Relaxed structures from a DFT study of AlCl adsorbed on Al-terminated Al3Ti(110)

They can include metastable forms and reference structures, such as a clean host or a free molecule. Learned potentials proposed many of the starting structures, and made any amorphous part.

A slab (Al67ClTi18), relaxed in rev-vdW-DF2 with the first 48 atoms held:
86
Lattice="10.842 0 0 -2.7105 12.9145 0 0 0 25" pbc="T T F"
Al 1.355 2.152 6
Al 4.066 2.152 6
Al 6.776 2.152 6
Al 9.487 2.152 6
Al -1.355 6.457 6
Al 1.355 6.457 6
Al 4.066 6.457 6
Al 6.776 6.457 6
Al -1.355 10.762 6
Al 1.355 10.762 6
Al 4.066 10.762 6
Al 6.776 10.762 6
Al 0 0 7.355
Ti 2.711 0 7.355
Al 5.421 0 7.355
Ti 8.132 0 7.355
Ti 0 4.305 7.355
Al 2.71 4.305 7.355
Ti 5.421 4.305 7.355
Al 8.132 4.305 7.355
Al 0 8.61 7.355
Ti 2.711 8.61 7.355
Al 5.421 8.61 7.355
Ti 8.131 8.61 7.355
Al 1.355 2.152 8.71
Al 4.066 2.152 8.71
Al 6.776 2.152 8.71
Al 9.487 2.152 8.71
Al -1.355 6.457 8.71
Al 1.355 6.457 8.71
Al 4.066 6.457 8.71
Al 6.776 6.457 8.71
Al -1.355 10.762 8.71
Al 1.355 10.762 8.71
Al 4.066 10.762 8.71
Al 6.776 10.762 8.71
Ti 0 0 10.066
Al 2.711 0 10.066
Ti 5.421 0 10.066
Al 8.132 0 10.066
Al 0 4.305 10.066
Ti 2.71 4.305 10.066
Al 5.421 4.305 10.066
Ti 8.132 4.305 10.066
Ti 0 8.61 10.066
Al 2.711 8.61 10.066
Ti 5.421 8.61 10.066
Al 8.131 8.61 10.066
Al 1.356 2.154 11.405
Al 4.066 2.152 11.407
Al 6.775 2.151 11.406
Al 9.487 2.152 11.407
Al 1.355 6.456 11.408
Al 4.067 6.456 11.409
Al 6.777 6.453 11.404
Al 9.486 6.454 11.401
Al -1.356 10.766 11.404
Al 1.354 10.764 11.409
Al 4.066 10.764 11.408
Al 6.778 10.765 11.402
Ti 2.713 0.006 12.783
Ti 8.13 0.004 12.784
Ti 0.002 4.301 12.784
Ti 5.419 4.299 12.783
Ti 2.711 8.61 12.79
Ti 8.132 8.61 12.794
Al 0.021 8.611 12.912
Al 5.401 8.609 12.912
Al 0 0.01 12.964
Al 5.422 0.004 12.967
Al 2.71 4.301 12.967
Al 8.132 4.295 12.964
Al -1.31 6.4 14.038
Al 6.731 6.399 14.041
Al -1.307 10.823 14.04
Al 6.734 10.816 14.039
Al 1.354 2.152 14.061
Al 4.066 2.153 14.063
Al 6.779 2.153 14.061
Al 9.487 2.152 14.062
Al 1.368 6.464 14.063
Al 4.055 6.462 14.065
Al 1.368 10.758 14.065
Al 4.055 10.755 14.063
Al 8.149 8.61 15.325
Cl 8.174 8.61 17.445

A slab (Al67ClTi18), relaxed in rev-vdW-DF2 with the first 48 atoms held:
86
Lattice="10.842 0 0 -2.7105 12.9145 0 0 0 25" pbc="T T F"
Al 1.355 2.152 6
Al 4.066 2.152 6
Al 6.776 2.152 6
Al 9.487 2.152 6
Al -1.355 6.457 6
Al 1.355 6.457 6
Al 4.066 6.457 6
Al 6.776 6.457 6
Al -1.355 10.762 6
Al 1.355 10.762 6
Al 4.066 10.762 6
Al 6.776 10.762 6
Al 0 0 7.355
Ti 2.711 0 7.355
Al 5.421 0 7.355
Ti 8.132 0 7.355
Ti 0 4.305 7.355
Al 2.71 4.305 7.355
Ti 5.421 4.305 7.355
Al 8.132 4.305 7.355
Al 0 8.61 7.355
Ti 2.711 8.61 7.355
Al 5.421 8.61 7.355
Ti 8.131 8.61 7.355
Al 1.355 2.152 8.71
Al 4.066 2.152 8.71
Al 6.776 2.152 8.71
Al 9.487 2.152 8.71
Al -1.355 6.457 8.71
Al 1.355 6.457 8.71
Al 4.066 6.457 8.71
Al 6.776 6.457 8.71
Al -1.355 10.762 8.71
Al 1.355 10.762 8.71
Al 4.066 10.762 8.71
Al 6.776 10.762 8.71
Ti 0 0 10.066
Al 2.711 0 10.066
Ti 5.421 0 10.066
Al 8.132 0 10.066
Al 0 4.305 10.066
Ti 2.71 4.305 10.066
Al 5.421 4.305 10.066
Ti 8.132 4.305 10.066
Ti 0 8.61 10.066
Al 2.711 8.61 10.066
Ti 5.421 8.61 10.066
Al 8.131 8.61 10.066
Al 1.354 2.149 11.401
Al 9.488 2.148 11.404
Al 4.066 2.151 11.408
Al 6.778 2.151 11.409
Al -1.354 6.46 11.401
Al 1.354 6.461 11.404
Al 4.065 6.459 11.409
Al 6.776 6.459 11.408
Al -1.355 10.762 11.407
Al 1.356 10.764 11.405
Al 4.066 10.762 11.407
Al 6.775 10.761 11.406
Ti 0 4.305 12.794
Ti 5.421 4.305 12.79
Ti 2.713 8.616 12.783
Ti 8.13 8.614 12.784
Ti 0.002 12.91 12.784
Ti 5.419 12.909 12.783
Al 2.731 4.306 12.912
Al 8.111 4.304 12.912
Al 0 8.619 12.964
Al 5.422 8.614 12.967
Al 2.71 12.911 12.967
Al 8.131 12.905 12.964
Al 1.4 2.096 14.038
Al 9.441 2.094 14.041
Al 1.402 6.518 14.04
Al 9.443 6.512 14.039
Al 4.078 2.159 14.063
Al 6.765 2.157 14.065
Al 4.078 6.453 14.065
Al 6.765 6.45 14.063
Al -1.355 10.762 14.062
Al 1.353 10.762 14.061
Al 4.066 10.762 14.063
Al 6.778 10.762 14.061
Al 0.009 4.305 15.325
Cl 0.025 4.305 17.445

A slab (Al67ClTi18), relaxed in rev-vdW-DF2 with the first 48 atoms held:
86
Lattice="10.842 0 0 -2.7105 12.9145 0 0 0 25" pbc="T T F"
Al 1.355 2.152 6
Al 4.066 2.152 6
Al 6.776 2.152 6
Al 9.487 2.152 6
Al -1.355 6.457 6
Al 1.355 6.457 6
Al 4.066 6.457 6
Al 6.776 6.457 6
Al -1.355 10.762 6
Al 1.355 10.762 6
Al 4.066 10.762 6
Al 6.776 10.762 6
Al 0 0 7.355
Ti 2.711 0 7.355
Al 5.421 0 7.355
Ti 8.132 0 7.355
Ti 0 4.305 7.355
Al 2.71 4.305 7.355
Ti 5.421 4.305 7.355
Al 8.132 4.305 7.355
Al 0 8.61 7.355
Ti 2.711 8.61 7.355
Al 5.421 8.61 7.355
Ti 8.131 8.61 7.355
Al 1.355 2.152 8.71
Al 4.066 2.152 8.71
Al 6.776 2.152 8.71
Al 9.487 2.152 8.71
Al -1.355 6.457 8.71
Al 1.355 6.457 8.71
Al 4.066 6.457 8.71
Al 6.776 6.457 8.71
Al -1.355 10.762 8.71
Al 1.355 10.762 8.71
Al 4.066 10.762 8.71
Al 6.776 10.762 8.71
Ti 0 0 10.066
Al 2.711 0 10.066
Ti 5.421 0 10.066
Al 8.132 0 10.066
Al 0 4.305 10.066
Ti 2.71 4.305 10.066
Al 5.421 4.305 10.066
Ti 8.132 4.305 10.066
Ti 0 8.61 10.066
Al 2.711 8.61 10.066
Ti 5.421 8.61 10.066
Al 8.131 8.61 10.066
Al 1.354 2.154 11.409
Al 4.066 2.154 11.408
Al 6.777 2.155 11.401
Al 9.486 2.157 11.404
Al -1.354 6.459 11.405
Al 1.355 6.457 11.407
Al 4.065 6.456 11.405
Al 6.776 6.457 11.407
Al -1.355 10.761 11.408
Al 1.357 10.76 11.409
Al 4.067 10.758 11.404
Al 6.775 10.759 11.401
Ti 2.711 0 12.79
Ti 8.132 0 12.794
Ti 0.003 4.311 12.783
Ti 5.42 4.309 12.784
Ti 2.708 8.604 12.783
Ti 8.133 8.605 12.784
Al 0.021 0.001 12.912
Al 2.69 12.913 12.912
Al 2.711 4.309 12.967
Al 8.132 4.314 12.964
Al -0.001 8.606 12.967
Al 5.421 8.6 12.964
Al 6.733 2.207 14.039
Al 9.534 2.213 14.041
Al 4.02 10.703 14.041
Al 6.821 10.706 14.038
Al 1.367 2.148 14.065
Al 4.054 2.145 14.063
Al 1.355 6.457 14.063
Al 4.068 6.458 14.061
Al 6.777 6.457 14.062
Al 9.485 6.457 14.061
Al -1.343 10.769 14.063
Al 1.344 10.767 14.065
Al 8.14 0 15.325
Cl 8.149 0 17.445
